Relaxed structures: CuGaSiSe4

One point defect at a time was put into CuGaSiSe4: Si vacancy; Cu vacancy; Li interstitial. The perfect cell has 35 atoms. Its lattice was held, and the atoms relaxed.

CuGaSiSe4 (I-4), relaxed in GAM (VASP):
{"group": "I-4", "cell": {"a": 5.855, "c": 10.417}, "sites": [["Cu", "2a", 0, 0, 0], ["Ga", "2b", 0, 0, 0.5], ["Se", "8g", 0.2354, 0.7395, 0.3643], ["Si", "2c", 0, 0.5, 0.25]]}

CuGaSiSe4 (I-4), relaxed in r2SCAN+D3(BJ)-ATM (our DFT code):
{"group": "I-4", "cell": {"a": 5.587, "c": 10.248}, "sites": [["Cu", "2a", 0, 0, 0], ["Ga", "2b", 0, 0, 0.5], ["Se", "8g", 0.2474, 0.2502, 0.1352], ["Si", "2c", 0, 0.5, 0.25]]}

A neutral Si vacancy in CuGaSiSe4 (I-4), 35-atom cell, relaxed in r2SCAN (our DFT code):
{"group": "I-4", "cell": {"a": 12.586, "c": 10.281}, "sites": [["Cu", "2b", 0, 0, 0.5], ["Cu", "8g", 0.1012, 0.6989, 0.0124], ["Ga", "2a", 0, 0, 0], ["Ga", "8g", 0.0957, 0.6908, 0.4857], ["Se", "8g", 0.0372, 0.4081, 0.6063], ["Se", "8g", 0.0455, 0.8507, 0.3683], ["Se", "8g", 0.046, 0.8452, 0.8664], ["Se", "8g", 0.051, 0.3372, 0.152], ["Se", "8g", 0.2416, 0.7454, 0.629], ["Si", "8g", 0.1066, 0.1902, 0.2571]]}

A neutral Si vacancy in CuGaSiSe4 (I-4), 35-atom cell, relaxed in PBEsol (our DFT code):
{"group": "I-4", "cell": {"a": 12.42, "c": 10.239}, "sites": [["Cu", "2b", 0, 0, 0.5], ["Cu", "8g", 0.1007, 0.6993, 0.0116], ["Ga", "2a", 0, 0, 0], ["Ga", "8g", 0.0953, 0.6911, 0.4858], ["Se", "8g", 0.0384, 0.4074, 0.6107], ["Se", "8g", 0.0431, 0.8427, 0.8654], ["Se", "8g", 0.0481, 0.34, 0.1534], ["Se", "8g", 0.0492, 0.8533, 0.3657], ["Se", "8g", 0.2431, 0.2559, 0.8701], ["Si", "8g", 0.1064, 0.1901, 0.2571]]}

A neutral Si vacancy in CuGaSiSe4 (I-4), 35-atom cell, relaxed in GAM (VASP):
{"group": "I-4", "cell": {"a": 13.093, "c": 10.417}, "sites": [["Cu", "2a", 0, 0, 0], ["Cu", "8g", 0.1009, 0.6994, 0.4879], ["Ga", "2b", 0, 0, 0.5], ["Ga", "8g", 0.0965, 0.6908, 0.0156], ["Se", "8g", 0.0335, 0.4123, 0.898], ["Se", "8g", 0.0395, 0.8475, 0.1319], ["Se", "8g", 0.0505, 0.849, 0.6359], ["Se", "8g", 0.0551, 0.3334, 0.3462], ["Se", "8g", 0.238, 0.7497, 0.8698], ["Si", "8g", 0.1069, 0.1907, 0.2428]]}

A neutral Si vacancy in CuGaSiSe4 (I-4), 35-atom cell, relaxed in r2SCAN+D3(BJ)-ATM (our DFT code):
{"group": "I-4", "cell": {"a": 12.492, "c": 10.248}, "sites": [["Cu", "2b", 0, 0, 0.5], ["Cu", "8g", 0.1016, 0.6992, 0.0121], ["Ga", "2a", 0, 0, 0], ["Ga", "8g", 0.0956, 0.6908, 0.4862], ["Se", "8g", 0.0377, 0.4074, 0.6081], ["Se", "8g", 0.0446, 0.8446, 0.8656], ["Se", "8g", 0.047, 0.8511, 0.3676], ["Se", "8g", 0.0502, 0.3381, 0.1523], ["Se", "8g", 0.2421, 0.7441, 0.6302], ["Si", "8g", 0.1065, 0.19, 0.2571]]}

A neutral Cu vacancy in CuGaSiSe4 (I-4), 35-atom cell, relaxed in r2SCAN (our DFT code):
{"group": "I-4", "cell": {"a": 12.586, "c": 10.281}, "sites": [["Cu", "8g", 0.1011, 0.2011, 0.2502], ["Ga", "2c", 0, 0.5, 0.25], ["Ga", "8g", 0.1, 0.2027, 0.7471], ["Se", "8g", 0.0409, 0.3533, 0.625], ["Se", "8g", 0.0494, 0.8525, 0.8837], ["Se", "8g", 0.0497, 0.8482, 0.383], ["Se", "8g", 0.0545, 0.3509, 0.1151], ["Se", "8g", 0.2496, 0.2497, 0.386], ["Si", "2a", 0, 0, 0], ["Si", "8g", 0.0974, 0.7019, 0.5035]]}

A neutral Cu vacancy in CuGaSiSe4 (I-4), 35-atom cell, relaxed in PBEsol (our DFT code):
{"group": "I-4", "cell": {"a": 12.42, "c": 10.239}, "sites": [["Cu", "8g", 0.1008, 0.7009, 0.5003], ["Ga", "2b", 0, 0, 0.5], ["Ga", "8g", 0.1006, 0.7026, 0.9976], ["Se", "8g", 0.0404, 0.8573, 0.878], ["Se", "8g", 0.0474, 0.3513, 0.6352], ["Se", "8g", 0.0513, 0.8483, 0.3631], ["Se", "8g", 0.0518, 0.3495, 0.1351], ["Se", "8g", 0.2461, 0.2463, 0.3618], ["Si", "2c", 0, 0.5, 0.25], ["Si", "8g", 0.0983, 0.202, 0.7539]]}

A neutral Cu vacancy in CuGaSiSe4 (I-4), 35-atom cell, relaxed in GAM (VASP):
{"group": "I-4", "cell": {"a": 13.093, "c": 10.417}, "sites": [["Cu", "8g", 0.1013, 0.7015, 0.5], ["Ga", "2b", 0, 0, 0.5], ["Ga", "8g", 0.0993, 0.7025, 0.0034], ["Se", "8g", 0.0366, 0.8494, 0.1261], ["Se", "8g", 0.0461, 0.3574, 0.8649], ["Se", "8g", 0.0533, 0.3428, 0.3657], ["Se", "8g", 0.0587, 0.8547, 0.6366], ["Se", "8g", 0.2443, 0.2464, 0.1365], ["Si", "2d", 0, 0.5, 0.75], ["Si", "8g", 0.0977, 0.2014, 0.2467]]}

A neutral Cu vacancy in CuGaSiSe4 (I-4), 35-atom cell, relaxed in r2SCAN+D3(BJ)-ATM (our DFT code):
{"group": "I-4", "cell": {"a": 12.492, "c": 10.248}, "sites": [["Cu", "8g", 0.1009, 0.7009, 0.5004], ["Ga", "2b", 0, 0, 0.5], ["Ga", "8g", 0.1002, 0.703, 0.997], ["Se", "8g", 0.0411, 0.8548, 0.8755], ["Se", "8g", 0.0494, 0.3493, 0.634], ["Se", "8g", 0.0499, 0.3513, 0.1342], ["Se", "8g", 0.0531, 0.8501, 0.3644], ["Se", "8g", 0.2489, 0.7511, 0.6368], ["Si", "2c", 0, 0.5, 0.25], ["Si", "8g", 0.0976, 0.2016, 0.7537]]}

A neutral Li interstitial in CuGaSiSe4 (I-4), 35-atom cell, relaxed in r2SCAN (our DFT code):
36
Lattice="2.8143 -8.4429 -5.1407 -8.4429 -2.8143 5.1407 -2.8143 8.4429 -5.1407" pbc="T T T"
Si -2.748 -0.021 -7.766
Se -1.402 -1.423 -6.573
Se -1.429 4.202 -6.591
Se -4.07 1.323 -6.433
Ga 0.063 -5.699 -5.23
Cu -2.848 -2.79 -5.227
Ga -5.641 -0.062 -5.119
Cu -2.732 2.848 -5.122
Se -1.323 -4.128 -3.915
Se 1.462 -7.079 -3.783
Se -7.031 -4.236 -3.784
Se -4.201 -1.487 -3.758
Se -1.364 1.403 -3.776
Se -7.025 1.406 -3.746
Se -4.175 4.165 -3.746
Li -2.785 -5.658 -2.604
Si -5.635 -2.852 -2.625
Si 0.021 -2.807 -2.583
Si -5.6 2.785 -2.604
Se -6.955 -7.073 -1.451
Se -4.22 1.36 -1.463
Se -6.979 4.209 -1.461
Se -4.207 -9.903 -1.425
Se -6.981 -1.45 -1.432
Se -1.364 -1.411 -1.424
Se -4.314 -4.195 -1.292
Cu -5.536 -0.082 -0.087
Ga -8.448 2.826 -0.089
Cu -5.653 -5.72 0.019
Ga -8.414 -2.843 -0.034
Ga -2.744 -2.81 0.022
Se -7.062 1.257 1.224
Se -7.02 -4.275 1.365
Se -4.183 -1.384 1.383
Si -8.406 -0.065 2.557
Cu -8.413 -2.843 5.107

A neutral Li interstitial in CuGaSiSe4 (I-4), 35-atom cell, relaxed in PBEsol (our DFT code):
36
Lattice="2.7772 -8.3316 -5.1196 -8.3316 -2.7772 5.1196 -2.7772 8.3316 -5.1196" pbc="T T T"
Si -2.705 -0.023 -7.739
Se -1.354 -1.451 -6.576
Se -1.388 4.102 -6.583
Se -4.012 1.329 -6.394
Ga 0.066 -5.628 -5.213
Cu -2.819 -2.74 -5.221
Ga -5.57 -0.065 -5.094
Cu -2.683 2.82 -5.085
Se -1.329 -4.069 -3.912
Se 1.491 -6.955 -3.751
Se -6.987 -4.21 -3.752
Se -4.102 -1.445 -3.723
Se -6.978 1.358 -3.703
Se -1.393 1.355 -3.731
Se -4.074 4.139 -3.704
Li -2.748 -5.583 -2.593
Si -5.568 -2.812 -2.62
Si 0.023 -2.762 -2.567
Si -5.526 2.748 -2.594
Se -6.886 -6.936 -1.464
Se -6.92 -1.384 -1.456
Se -4.135 1.296 -1.485
Se -6.916 4.2 -1.483
Se -4.121 -9.822 -1.436
Se -1.376 -1.344 -1.435
Se -4.262 -4.164 -1.275
Cu -5.454 -0.094 -0.102
Ga -8.34 2.793 -0.093
Cu -5.592 -5.654 0.034
Ga -8.303 -2.806 -0.034
Ga -2.704 -2.769 0.026
Se -6.944 1.235 1.207
Se -6.881 -4.188 1.389
Se -4.172 -1.389 1.397
Si -8.297 -0.071 2.552
Cu -8.303 -2.805 5.086

A neutral Li interstitial in CuGaSiSe4 (I-4), 35-atom cell, relaxed in GAM (VASP):
36
Lattice="2.9276 -8.7829 -5.2085 -8.7829 -2.9276 5.2085 -2.9276 8.7829 -5.2085" pbc="T T T"
Si -2.873 -0.007 -7.86
Se -1.508 -1.399 -6.659
Se -1.531 4.438 -6.692
Se -4.22 1.334 -6.536
Ga 0.066 -5.923 -5.304
Cu -2.964 -2.905 -5.292
Ga -5.863 -0.065 -5.182
Cu -2.847 2.963 -5.195
Se -1.333 -4.28 -3.95
Se 1.444 -7.405 -3.825
Se -7.237 -4.364 -3.827
Se -4.437 -1.592 -3.793
Se -7.237 1.505 -3.79
Se -1.338 1.509 -3.828
Se -4.413 4.289 -3.79
Si -5.848 -2.981 -2.651
Li -2.898 -5.885 -2.639
Si 0.007 -2.933 -2.625
Si -5.825 2.897 -2.638
Se -4.418 -10.226 -1.452
Se -7.191 -7.424 -1.485
Se -1.377 -1.544 -1.451
Se -4.432 1.486 -1.488
Se -7.217 4.309 -1.486
Se -7.214 -1.59 -1.45
Se -4.502 -4.322 -1.326
Cu -5.756 -0.084 -0.085
Ga -8.787 2.936 -0.094
Cu -5.879 -5.953 0.017
Ga -8.753 -2.958 -0.034
Ga -2.858 -2.923 0.027
Se -7.388 1.292 1.257
Se -7.384 -4.496 1.382
Se -4.284 -1.397 1.416
Si -8.73 -0.054 2.582
Cu -8.753 -2.956 5.174

A neutral Li interstitial in CuGaSiSe4 (I-4), 35-atom cell, relaxed in r2SCAN+D3(BJ)-ATM (our DFT code):
36
Lattice="2.7933 -8.3798 -5.1239 -8.3798 -2.7933 5.1239 -2.7933 8.3798 -5.1239" pbc="T T T"
Si -2.724 -0.022 -7.742
Se -1.379 -1.427 -6.561
Se -1.409 4.159 -6.576
Se -4.043 1.319 -6.412
Ga 0.063 -5.658 -5.214
Cu -2.829 -2.766 -5.213
Ga -5.6 -0.062 -5.102
Cu -2.709 2.83 -5.102
Se -1.319 -4.101 -3.902
Se 1.465 -7.013 -3.764
Se -6.992 -4.218 -3.765
Se -1.368 1.38 -3.755
Se -4.158 -1.466 -3.739
Se -6.985 1.383 -3.724
Se -4.131 4.146 -3.725
Li -2.764 -5.615 -2.596
Si -5.597 -2.829 -2.618
Si 0.022 -2.782 -2.573
Si -5.558 2.764 -2.596
Se -6.913 -7.009 -1.453
Se -4.176 1.337 -1.469
Se -6.939 4.191 -1.466
Se -4.162 -9.843 -1.427
Se -6.942 -1.425 -1.437
Se -1.367 -1.386 -1.426
Se -4.278 -4.171 -1.289
Cu -5.492 -0.084 -0.09
Ga -8.385 2.806 -0.089
Cu -5.614 -5.68 0.022
Ga -8.351 -2.822 -0.034
Ga -2.723 -2.788 0.022
Se -7.002 1.251 1.221
Se -6.953 -4.23 1.37
Se -4.164 -1.384 1.386
Si -8.344 -0.068 2.55
Cu -8.351 -2.821 5.09
